Relaxed crystal structures

Lu3Pd5 (Cmcm), relaxed in r2SCAN+rVV10:
{"group": "Cmcm", "cell": {"a": 8.983, "b": 6.98, "c": 9.306}, "sites": [["Lu", "4c", 0, 0.1057, 0.25], ["Lu", "8e", 0.2945, 0, 0], ["Pd", "4c", 0, 0.5037, 0.25], ["Pd", "8f", 0, 0.1948, 0.5414], ["Pd", "8g", 0.2248, 0.773, 0.25]]}

LuPd (Pm-3m), relaxed in r2SCAN+rVV10:
{"group": "Pm-3m", "cell": {"a": 3.399}, "sites": [["Lu", "1a", 0, 0, 0], ["Pd", "1b", 0.5, 0.5, 0.5]]}

LuPd3 (Pm-3m), relaxed in r2SCAN+rVV10:
{"group": "Pm-3m", "cell": {"a": 4.029}, "sites": [["Lu", "1a", 0, 0, 0], ["Pd", "3c", 0, 0.5, 0.5]]}

LuPd (Cmcm), relaxed in r2SCAN+rVV10:
{"group": "Cmcm", "cell": {"a": 3.564, "b": 10.229, "c": 4.491}, "sites": [["Lu", "4c", 0, 0.1379, 0.25], ["Pd", "4c", 0, 0.413, 0.25]]}

Lu3Pd (Pnma), relaxed in r2SCAN+rVV10:
{"group": "Pnma", "cell": {"a": 6.807, "b": 9.325, "c": 6.283}, "sites": [["Lu", "4c", 0.0212, 0.25, 0.8775], ["Lu", "8d", 0.1815, 0.0575, 0.3186], ["Pd", "4c", 0.8948, 0.25, 0.4512]]}

Lu2Pd (I4/mmm), relaxed in r2SCAN+rVV10:
{"group": "I4/mmm", "cell": {"a": 3.46, "c": 11.326}, "sites": [["Lu", "4e", 0, 0, 0.3555], ["Pd", "2a", 0, 0, 0]]}

Lu3Pd2 (I4/mmm), relaxed in r2SCAN+rVV10:
{"group": "I4/mmm", "cell": {"a": 3.402, "c": 18.882}, "sites": [["Lu", "2a", 0, 0, 0], ["Lu", "4e", 0, 0, 0.1785], ["Pd", "4e", 0, 0, 0.4097]]}

Lu4Pd3 (I4/mmm), relaxed in r2SCAN+rVV10:
{"group": "I4/mmm", "cell": {"a": 3.401, "c": 25.636}, "sites": [["Lu", "4e", 0, 0, 0.4337], ["Lu", "4e", 0, 0, 0.3024], ["Pd", "2a", 0, 0, 0], ["Pd", "4e", 0, 0, 0.1323]]}

Lu7Pd6 (Pmm2), relaxed in r2SCAN+rVV10:
{"group": "Pmm2", "cell": {"a": 3.409, "b": 34.675, "c": 6.825}, "sites": [["Lu", "2h", 0.5, 0.0487, 0.2526], ["Lu", "2h", 0.5, 0.0487, 0.752], ["Lu", "2h", 0.5, 0.1463, 0.2523], ["Lu", "2h", 0.5, 0.1462, 0.7521], ["Lu", "2h", 0.5, 0.2436, 0.252], ["Lu", "2h", 0.5, 0.2443, 0.7517], ["Lu", "2h", 0.5, 0.3398, 0.2501], ["Lu", "2h", 0.5, 0.3432, 0.755], ["Lu", "2h", 0.5, 0.4311, 0.2477], ["Lu", "2h", 0.5, 0.4455, 0.7325], ["Lu", "1b", 0, 0.5, 0.0499], ["Pd", "1a", 0, 0, 0.0022], ["Pd", "1a", 0, 0, 0.5025], ["Pd", "2g", 0, 0.0969, 0.0024], ["Pd", "2g", 0, 0.0975, 0.5021], ["Pd", "2g", 0, 0.1946, 0.0008], ["Pd", "2g", 0, 0.1953, 0.5031], ["Pd", "2g", 0, 0.2929, 0.0008], ["Pd", "2g", 0, 0.2935, 0.5034], ["Pd", "2g", 0, 0.3972, 0.9718], ["Pd", "2g", 0, 0.3892, 0.5106]]}

Lu3Pd4 (I4/mmm), relaxed in r2SCAN+rVV10:
{"group": "I4/mmm", "cell": {"a": 3.474, "c": 21.83}, "sites": [["Pd", "4e", 0, 0, 0.4268], ["Pd", "4e", 0, 0, 0.2857], ["Lu", "2a", 0, 0, 0], ["Lu", "4e", 0, 0, 0.152]]}

Lu3Pd4 (R-3), relaxed in r2SCAN+rVV10:
{"group": "R-3", "cell": {"a": 12.792, "c": 5.63}, "sites": [["Lu", "18f", 0.0409, 0.2124, 0.2329], ["Pd", "18f", 0.265, 0.215, 0.281], ["Pd", "3a", 0, 0, 0], ["Pd", "3b", 0, 0, 0.5]]}
